Relaxed structures from a DFT study of Al on Ga's site at the threading edge (a-type) dislocation in GaN (P63mc)

They can include metastable forms and reference structures, such as a clean host or a free molecule. Learned potentials proposed many of the starting structures, and made any amorphous part.

The defect in the dipole's cell (AlGa339N340), relaxed in r2SCAN:
680
Lattice="27.1075 0 -0.0001 1.6682 27.6389 -0.0003 0 0 10.3674" pbc="T T T"
Ga 19.481 0.194 0
Ga 22.84 0.232 0
Ga 16.119 0.285 0
Ga 26.238 0.379 0
Ga 12.716 0.479 0
Ga 2.541 0.551 0
Ga 5.942 0.692 0
Ga 9.314 0.665 0
Ga 7.634 3.456 -0.001
Ga 13.749 17.237 0
Ga 4.52 17.377 -0.001
Ga 18.45 19.749 0.001
Ga 23.861 19.727 -0.001
Ga 26.873 19.939 -0.001
Ga 15.435 19.963 0.001
Ga 2.878 20.086 -0.001
Ga 12.33 20.103 0
Ga 21.128 22.327 0.042
Ga 24.717 22.528 0.002
Ga 17.567 22.563 0.004
Ga 14.191 22.762 -0.001
Ga 19.436 25.133 0.006
Ga 22.846 25.108 0.005
Ga 16.01 25.342 0.002
Ga 26.278 25.281 0.002
Ga 2.575 25.456 0
Ga 12.62 25.527 0
Ga 5.947 25.583 -0.001
Ga 9.281 25.614 0
Ga 21.162 19.18 0.123
N 18.025 8.427 1.946
N 21.158 8.381 1.946
N 24.297 8.431 1.945
N 14.929 8.564 1.946
N 27.403 8.574 1.944
N 3.318 8.8 1.935
N 11.912 8.779 1.938
N 6.134 9.198 1.886
N 9.095 9.177 1.889
N 19.625 11.174 1.938
N 22.693 11.173 1.937
N 16.585 11.307 1.939
N 25.739 11.305 1.938
N 1.625 11.538 1.937
N 13.596 11.531 1.939
N 4.56 11.833 1.921
N 10.666 11.82 1.923
N 7.617 11.945 1.917
N 21.158 13.917 1.926
N 18.143 14.031 1.931
N 24.178 14.02 1.929
N 15.175 14.288 1.939
N 27.149 14.282 1.937
N 3.02 14.526 1.934
N 12.2 14.525 1.935
N 6.071 14.663 1.932
N 9.158 14.661 1.933
N 19.673 16.713 1.913
N 22.645 16.696 1.911
N 16.751 17.038 1.937
N 25.568 17.02 1.934
N 1.456 17.245 1.939
N 13.759 17.256 1.941
N 4.514 17.386 1.94
N 7.614 17.436 1.939
N 10.709 17.392 1.94
N 21.165 19.477 1.916
N 18.418 19.777 1.931
N 23.898 19.754 1.928
N 26.892 19.95 1.938
N 15.42 19.975 1.941
N 2.883 20.087 1.944
N 12.333 20.108 1.945
N 6.033 20.166 1.945
N 9.193 20.173 1.892
N 19.481 0.17 1.967
N 22.837 0.203 1.966
N 16.123 0.257 1.968
N 26.235 0.344 1.963
N 12.722 0.449 1.967
N 2.538 0.518 1.964
N 9.316 0.644 1.971
N 5.942 0.67 1.97
N 17.84 2.918 1.962
N 21.154 2.89 1.961
N 24.484 2.948 1.96
N 14.498 3.033 1.964
N 0.751 3.084 1.962
N 11.096 3.234 1.969
N 4.169 3.272 1.967
N 7.635 3.446 1.982
N 19.528 5.625 1.956
N 22.787 5.632 1.955
N 16.264 5.697 1.958
N 26.069 5.717 1.956
N 12.962 5.849 1.963
N 2.287 5.878 1.96
N 9.559 6.122 1.974
N 5.704 6.152 1.972
N 21.132 22.315 2.001
N 17.564 22.539 1.968
N 24.723 22.503 1.966
N 14.187 22.745 1.96
N 28.118 22.697 1.957
N 4.329 22.832 1.956
N 7.614 22.89 1.955
N 10.889 22.862 1.956
N 19.44 25.11 1.976
N 22.844 25.084 1.976
N 26.277 25.247 1.965
N 16.013 25.313 1.968
N 2.574 25.425 1.961
N 12.623 25.506 1.964
N 5.944 25.561 1.962
N 9.281 25.595 1.964
Ga 19.49 2.022 2.591
Ga 16.148 2.108 2.592
Ga 22.828 2.051 2.591
Ga 26.199 2.182 2.592
Ga 12.76 2.295 2.594
Ga 2.496 2.358 2.594
Ga 5.927 2.53 2.597
Ga 9.335 2.505 2.598
Ga 21.158 4.732 2.59
Ga 17.879 4.761 2.59
Ga 24.446 4.788 2.59
Ga 0.662 4.919 2.59
Ga 14.578 4.876 2.591
Ga 4.057 5.111 2.594
Ga 11.203 5.076 2.596
Ga 7.644 5.313 2.634
Ga 16.43 7.537 2.592
Ga 19.577 7.465 2.591
Ga 22.743 7.471 2.591
Ga 25.899 7.553 2.591
Ga 1.901 7.7 2.592
Ga 13.331 7.677 2.593
Ga 4.911 7.913 2.591
Ga 10.319 7.89 2.593
Ga 21.159 10.213 2.59
Ga 18.068 10.261 2.591
Ga 24.254 10.264 2.591
Ga 15.02 10.405 2.591
Ga 27.31 10.413 2.59
Ga 3.196 10.64 2.586
Ga 12.03 10.624 2.587
Ga 6.113 10.987 2.585
Ga 9.113 10.972 2.586
Ga 19.622 12.995 2.588
Ga 22.694 12.994 2.587
Ga 16.588 13.139 2.588
Ga 25.735 13.136 2.587
Ga 1.608 13.381 2.586
Ga 13.613 13.377 2.587
Ga 4.58 13.644 2.588
Ga 10.644 13.634 2.589
Ga 7.614 13.745 2.588
Ga 21.155 15.72 2.581
Ga 18.125 15.85 2.583
Ga 24.193 15.836 2.582
Ga 15.185 16.133 2.587
Ga 27.137 16.125 2.586
Ga 3.023 16.353 2.589
Ga 12.196 16.355 2.59
Ga 6.076 16.482 2.59
Ga 9.151 16.48 2.59
Ga 19.709 18.521 2.567
Ga 22.608 18.499 2.565
Ga 16.85 18.884 2.588
Ga 25.464 18.862 2.586
Ga 1.374 19.079 2.588
Ga 13.836 19.092 2.591
Ga 4.478 19.215 2.589
Ga 10.739 19.225 2.579
Ga 7.621 19.267 2.579
Ga 19.214 21.494 2.578
Ga 23.068 21.46 2.577
Ga 26.493 21.749 2.579
Ga 15.802 21.781 2.581
Ga 2.709 21.91 2.584
Ga 12.502 21.933 2.586
Ga 5.986 21.996 2.587
Ga 9.242 21.995 2.577
Ga 21.138 24.182 2.591
Ga 24.604 24.332 2.588
Ga 17.677 24.373 2.589
Ga 28.023 24.524 2.588
Ga 14.273 24.58 2.589
Ga 4.288 24.665 2.589
Ga 7.618 24.726 2.589
Ga 10.931 24.698 2.59
Ga 22.83 26.946 2.591
Ga 19.457 26.972 2.591
Ga 26.234 27.086 2.591
Ga 16.053 27.158 2.592
Ga 2.536 27.259 2.591
Ga 5.934 27.406 2.591
Ga 9.291 27.444 2.592
Ga 12.651 27.353 2.592
Ga 7.608 8.459 2.716
N 21.159 4.747 4.548
N 17.882 4.776 4.549
N 24.444 4.807 4.547
N 0.656 4.942 4.549
N 16.437 7.532 4.537
N 19.579 7.466 4.538
N 22.741 7.473 4.538
N 25.891 7.552 4.536
N 1.881 7.69 4.53
N 13.349 7.664 4.533
N 4.874 7.886 4.52
N 10.352 7.863 4.523
N 7.606 8.162 4.509
N 18.062 10.249 4.532
N 21.159 10.205 4.532
N 24.259 10.254 4.531
N 15.012 10.385 4.532
N 27.317 10.395 4.53
N 3.205 10.621 4.526
N 12.02 10.602 4.529
N 6.128 10.944 4.503
N 9.098 10.927 4.505
N 19.614 12.979 4.524
N 22.701 12.978 4.524
N 16.57 13.116 4.527
N 25.752 13.114 4.525
N 1.624 13.359 4.529
N 13.596 13.353 4.53
N 4.595 13.621 4.521
N 10.629 13.609 4.522
N 7.614 13.723 4.518
N 21.154 15.696 4.509
N 18.105 15.821 4.515
N 24.212 15.808 4.513
N 15.174 16.109 4.531
N 27.147 16.103 4.528
N 3.033 16.335 4.53
N 12.185 16.335 4.532
N 6.08 16.468 4.53
N 9.146 16.467 4.53
N 22.638 18.443 4.477
N 19.676 18.463 4.481
N 25.455 18.84 4.527
N 16.858 18.861 4.53
N 1.37 19.066 4.536
N 13.84 19.077 4.538
N 4.477 19.209 4.538
N 10.744 19.215 4.53
N 7.617 19.26 4.53
N 2.705 21.922 4.548
N 5.986 22.007 4.548
N 9.244 22.01 4.539
N 19.49 2.043 4.556
N 16.146 2.132 4.557
N 22.829 2.076 4.554
N 26.2 2.214 4.553
N 12.757 2.325 4.559
N 2.497 2.391 4.557
N 9.331 2.529 4.568
N 5.928 2.554 4.568
N 14.583 4.893 4.551
N 4.051 5.137 4.558
N 11.207 5.1 4.56
N 7.64 5.324 4.593
N 19.212 21.517 4.566
N 23.07 21.489 4.564
N 15.808 21.79 4.554
N 26.486 21.762 4.552
N 12.506 21.941 4.55
N 21.137 24.194 4.573
N 17.675 24.405 4.56
N 24.604 24.367 4.559
N 14.272 24.605 4.556
N 28.023 24.555 4.553
N 4.289 24.69 4.552
N 7.619 24.747 4.553
N 10.931 24.719 4.554
N 19.455 26.995 4.563
N 22.831 26.969 4.562
N 26.236 27.12 4.556
N 16.049 27.189 4.559
N 2.539 27.294 4.555
N 5.936 27.434 4.558
N 12.647 27.38 4.56
N 9.29 27.468 4.559
Ga 19.481 0.194 5.184
Ga 22.839 0.232 5.183
Ga 16.119 0.285 5.184
Ga 26.237 0.379 5.183
Ga 12.717 0.48 5.184
Ga 2.54 0.552 5.183
Ga 5.942 0.693 5.183
Ga 9.314 0.666 5.184
Ga 17.839 2.938 5.182
Ga 21.155 2.91 5.181
Ga 24.485 2.973 5.181
Ga 0.751 3.115 5.18
Ga 14.497 3.059 5.181
Ga 4.169 3.307 5.18
Ga 11.094 3.265 5.181
Ga 7.634 3.457 5.183
Ga 19.53 5.634 5.179
Ga 22.787 5.643 5.179
Ga 16.269 5.705 5.178
Ga 26.065 5.729 5.176
Ga 2.28 5.89 5.171
Ga 12.968 5.858 5.173
Ga 9.556 6.146 5.17
Ga 5.705 6.181 5.169
Ga 18.026 8.419 5.181
Ga 21.159 8.377 5.181
Ga 24.297 8.425 5.18
Ga 14.933 8.548 5.182
Ga 27.399 8.561 5.18
Ga 3.309 8.779 5.178
Ga 11.92 8.756 5.18
Ga 6.163 9.142 5.157
Ga 9.062 9.119 5.159
Ga 19.621 11.16 5.182
Ga 22.698 11.159 5.181
Ga 16.574 11.287 5.182
Ga 25.75 11.287 5.181
Ga 1.636 11.516 5.178
Ga 13.585 11.507 5.179
Ga 4.58 11.805 5.174
Ga 10.646 11.79 5.175
Ga 7.617 11.92 5.173
Ga 21.158 13.896 5.18
Ga 18.127 14.006 5.181
Ga 24.193 13.997 5.18
Ga 15.158 14.264 5.179
Ga 27.165 14.26 5.178
Ga 3.037 14.505 5.179
Ga 12.183 14.502 5.18
Ga 6.078 14.648 5.179
Ga 9.15 14.646 5.179
Ga 19.658 16.668 5.178
Ga 22.659 16.654 5.177
Ga 16.741 17.017 5.179
Ga 25.576 17 5.178
Ga 1.463 17.227 5.182
Ga 13.751 17.236 5.183
Ga 4.519 17.376 5.183
Ga 7.614 17.431 5.182
Ga 10.703 17.382 5.183
Ga 18.452 19.749 5.185
Ga 23.861 19.727 5.183
Ga 26.872 19.939 5.183
Ga 15.439 19.963 5.185
Ga 2.875 20.086 5.183
Ga 12.338 20.102 5.184
Ga 6.033 20.167 5.182
Ga 9.195 20.175 5.182
Ga 21.128 22.327 5.226
Ga 24.717 22.529 5.186
Ga 17.567 22.563 5.187
Ga 28.111 22.72 5.182
Ga 14.192 22.763 5.182
Ga 4.327 22.851 5.181
Ga 7.617 22.905 5.181
Ga 10.89 22.875 5.182
Ga 19.436 25.133 5.189
Ga 22.846 25.108 5.189
Ga 16.01 25.343 5.186
Ga 26.278 25.281 5.186
Ga 2.575 25.457 5.184
Ga 12.622 25.53 5.184
Ga 5.946 25.586 5.183
Ga 9.281 25.617 5.183
Ga 21.163 19.18 5.307
N 22.837 0.203 7.15
N 26.235 0.344 7.147
N 2.538 0.518 7.148
N 17.84 2.918 7.146
N 21.154 2.89 7.144
N 24.484 2.948 7.144
N 14.498 3.033 7.148
N 0.751 3.084 7.145
N 19.528 5.625 7.139
N 22.787 5.632 7.139
N 16.264 5.697 7.142
N 26.069 5.717 7.14
N 12.962 5.849 7.146
N 2.287 5.878 7.144
N 18.025 8.427 7.13
N 21.158 8.381 7.13
N 24.297 8.431 7.129
N 14.929 8.564 7.129
N 27.403 8.574 7.128
N 3.318 8.8 7.119
N 11.912 8.779 7.122
N 6.134 9.198 7.07
N 9.095 9.177 7.073
N 19.625 11.174 7.121
N 22.693 11.173 7.121
N 16.585 11.307 7.123
N 25.739 11.305 7.122
N 1.625 11.538 7.12
N 13.596 11.531 7.122
N 4.56 11.833 7.105
N 10.666 11.82 7.107
N 7.617 11.946 7.101
N 21.158 13.917 7.109
N 18.143 14.031 7.114
N 24.178 14.02 7.113
N 15.175 14.288 7.122
N 27.149 14.282 7.12
N 3.02 14.526 7.117
N 12.2 14.525 7.119
N 6.072 14.664 7.116
N 9.158 14.662 7.116
N 19.673 16.713 7.097
N 22.645 16.696 7.095
N 16.751 17.038 7.121
N 25.568 17.02 7.118
N 1.456 17.245 7.122
N 13.759 17.255 7.124
N 4.514 17.386 7.123
N 7.614 17.439 7.126
N 10.709 17.395 7.126
N 21.165 19.476 7.1
N 18.418 19.777 7.115
N 23.898 19.753 7.112
N 26.892 19.95 7.122
N 15.42 19.975 7.125
N 2.883 20.087 7.128
N 12.33 20.106 7.131
N 6.035 20.165 7.131
N 9.193 20.174 7.126
N 14.187 22.745 7.143
N 28.118 22.697 7.141
N 4.329 22.832 7.139
N 7.617 22.889 7.141
N 10.886 22.861 7.142
N 26.277 25.247 7.149
N 2.574 25.424 7.145
N 12.623 25.505 7.149
N 5.944 25.561 7.146
N 9.281 25.595 7.147
N 19.481 0.17 7.151
N 16.123 0.257 7.152
N 12.721 0.448 7.151
N 9.316 0.644 7.155
N 5.942 0.67 7.154
N 11.096 3.234 7.152
N 4.169 3.272 7.151
N 7.635 3.446 7.165
N 9.559 6.122 7.158
N 5.704 6.152 7.156
N 21.132 22.315 7.185
N 17.563 22.539 7.152
N 24.723 22.503 7.15
N 19.44 25.11 7.16
N 22.844 25.084 7.159
N 16.013 25.313 7.151
Ga 22.608 18.499 7.749
Ga 19.49 2.022 7.775
Ga 16.148 2.108 7.776
Ga 22.828 2.051 7.775
Ga 26.199 2.182 7.775
Ga 12.76 2.295 7.778
Ga 2.496 2.358 7.778
Ga 5.927 2.53 7.781
Ga 9.335 2.505 7.781
Ga 21.158 4.732 7.774
Ga 17.879 4.761 7.774
Ga 24.446 4.788 7.773
Ga 0.662 4.919 7.774
Ga 14.578 4.876 7.774
Ga 4.057 5.111 7.778
Ga 11.203 5.076 7.779
Ga 7.644 5.313 7.818
Ga 16.43 7.537 7.776
Ga 19.577 7.465 7.775
Ga 22.743 7.471 7.775
Ga 25.899 7.553 7.775
Ga 1.901 7.7 7.775
Ga 13.331 7.677 7.777
Ga 4.911 7.913 7.775
Ga 10.319 7.89 7.777
Ga 21.159 10.213 7.774
Ga 18.067 10.261 7.775
Ga 24.254 10.264 7.774
Ga 15.019 10.405 7.775
Ga 27.31 10.413 7.774
Ga 3.196 10.64 7.77
Ga 12.029 10.624 7.771
Ga 6.113 10.987 7.769
Ga 9.113 10.972 7.77
Ga 19.622 12.995 7.771
Ga 22.694 12.994 7.771
Ga 16.588 13.139 7.772
Ga 25.735 13.136 7.771
Ga 1.608 13.381 7.77
Ga 13.612 13.377 7.771
Ga 4.58 13.644 7.772
Ga 10.644 13.634 7.773
Ga 7.614 13.745 7.772
Ga 21.155 15.72 7.764
Ga 18.125 15.85 7.767
Ga 24.193 15.836 7.766
Ga 15.185 16.133 7.771
Ga 27.137 16.125 7.769
Ga 3.023 16.353 7.773
Ga 12.196 16.355 7.773
Ga 6.076 16.482 7.773
Ga 9.151 16.481 7.773
Ga 19.709 18.521 7.751
Ga 16.85 18.884 7.772
Ga 25.464 18.862 7.77
Ga 1.374 19.079 7.772
Ga 13.836 19.092 7.773
Ga 4.478 19.215 7.772
Ga 10.742 19.223 7.782
Ga 7.618 19.265 7.782
Ga 19.214 21.494 7.762
Ga 23.068 21.46 7.761
Ga 26.493 21.749 7.763
Ga 15.802 21.781 7.765
Ga 2.709 21.91 7.768
Ga 12.502 21.933 7.769
Ga 5.986 21.996 7.77
Ga 9.242 21.999 7.78
Ga 21.138 24.182 7.774
Ga 24.604 24.332 7.772
Ga 17.677 24.373 7.773
Ga 28.023 24.524 7.772
Ga 14.273 24.579 7.773
Ga 4.288 24.665 7.773
Ga 7.619 24.727 7.773
Ga 10.93 24.699 7.773
Ga 22.83 26.946 7.775
Ga 19.457 26.972 7.775
Ga 26.234 27.086 7.775
Ga 16.053 27.158 7.776
Ga 2.536 27.259 7.775
Ga 5.934 27.406 7.775
Ga 9.291 27.444 7.776
Ga 12.651 27.353 7.776
Ga 7.608 8.459 7.9
N 19.49 2.043 9.739
N 16.146 2.131 9.74
N 22.829 2.076 9.738
N 26.2 2.214 9.737
N 12.757 2.324 9.743
N 2.497 2.39 9.741
N 21.159 4.747 9.732
N 17.881 4.776 9.733
N 24.444 4.807 9.731
N 0.656 4.942 9.733
N 14.583 4.893 9.735
N 4.051 5.137 9.742
N 11.207 5.1 9.744
N 16.437 7.532 9.721
N 19.579 7.466 9.722
N 22.741 7.473 9.722
N 25.891 7.552 9.719
N 1.881 7.69 9.714
N 13.349 7.664 9.717
N 4.874 7.887 9.704
N 10.352 7.863 9.707
N 7.606 8.162 9.693
N 18.062 10.249 9.716
N 21.159 10.205 9.716
N 24.259 10.254 9.715
N 15.011 10.385 9.716
N 27.317 10.395 9.714
N 3.205 10.621 9.71
N 12.02 10.602 9.712
N 6.128 10.945 9.687
N 9.098 10.928 9.689
N 19.614 12.979 9.708
N 22.701 12.978 9.707
N 16.57 13.116 9.711
N 25.753 13.114 9.709
N 1.625 13.359 9.712
N 13.595 13.355 9.714
N 4.597 13.623 9.705
N 10.628 13.61 9.706
N 7.614 13.724 9.701
N 21.154 15.696 9.693
N 18.104 15.821 9.699
N 24.212 15.808 9.697
N 15.173 16.11 9.714
N 27.148 16.103 9.712
N 3.035 16.336 9.714
N 12.182 16.34 9.715
N 6.084 16.474 9.713
N 9.146 16.467 9.712
N 22.638 18.443 9.661
N 19.675 18.463 9.665
N 25.456 18.84 9.71
N 16.855 18.861 9.714
N 1.373 19.066 9.72
N 13.833 19.077 9.722
N 4.484 19.21 9.721
N 10.708 19.236 9.738
N 7.653 19.282 9.737
N 19.211 21.517 9.749
N 23.07 21.489 9.748
N 15.807 21.79 9.738
N 26.487 21.761 9.736
N 2.706 21.922 9.732
N 12.506 21.941 9.732
N 5.986 22.006 9.729
N 9.243 21.965 9.746
N 17.674 24.404 9.744
N 24.604 24.367 9.743
N 14.272 24.604 9.739
N 28.023 24.554 9.737
N 4.29 24.69 9.736
N 7.622 24.741 9.736
N 10.928 24.713 9.737
N 19.455 26.995 9.746
N 22.831 26.969 9.745
N 26.236 27.12 9.74
N 16.048 27.189 9.743
N 2.539 27.294 9.739
N 5.938 27.432 9.742
N 12.646 27.378 9.743
N 9.29 27.466 9.743
N 9.331 2.528 9.752
N 5.928 2.554 9.751
N 7.64 5.324 9.777
N 21.137 24.193 9.757
Ga 6.163 9.142 10.341
Ga 9.062 9.119 10.343
Ga 17.839 2.938 10.365
Ga 21.155 2.91 10.365
Ga 24.486 2.973 10.364
Ga 0.751 3.115 10.364
Ga 14.497 3.058 10.365
Ga 4.17 3.307 10.364
Ga 11.094 3.265 10.365
Ga 19.53 5.634 10.363
Ga 22.787 5.643 10.362
Ga 16.268 5.705 10.362
Ga 26.065 5.729 10.36
Ga 2.28 5.89 10.355
Ga 12.968 5.858 10.357
Ga 9.556 6.146 10.354
Ga 5.706 6.181 10.353
Ga 18.025 8.419 10.365
Ga 21.159 8.377 10.364
Ga 24.297 8.425 10.364
Ga 14.933 8.548 10.365
Ga 27.4 8.561 10.364
Ga 3.309 8.779 10.362
Ga 11.92 8.756 10.364
Ga 19.621 11.16 10.365
Ga 22.698 11.16 10.365
Ga 16.574 11.287 10.365
Ga 25.75 11.287 10.364
Ga 1.636 11.516 10.361
Ga 13.585 11.508 10.362
Ga 4.58 11.806 10.358
Ga 10.646 11.791 10.359
Ga 7.617 11.921 10.356
Ga 21.158 13.896 10.364
Ga 18.127 14.006 10.365
Ga 24.193 13.997 10.364
Ga 15.157 14.264 10.363
Ga 27.166 14.26 10.361
Ga 3.038 14.505 10.363
Ga 12.182 14.505 10.364
Ga 9.15 14.647 10.363
Ga 6.08 14.651 10.363
Ga 19.657 16.668 10.362
Ga 22.659 16.654 10.361
Ga 16.74 17.017 10.363
Ga 25.577 17 10.361
Ga 1.464 17.227 10.366
Ga 7.618 17.437 10.365
Ga 10.699 17.388 10.366
Ga 6.041 20.168 10.365
Al 9.196 20.172 10.361
Ga 28.112 22.719 10.365
Ga 4.328 22.85 10.365
Ga 7.62 22.897 10.364
Ga 10.886 22.868 10.364
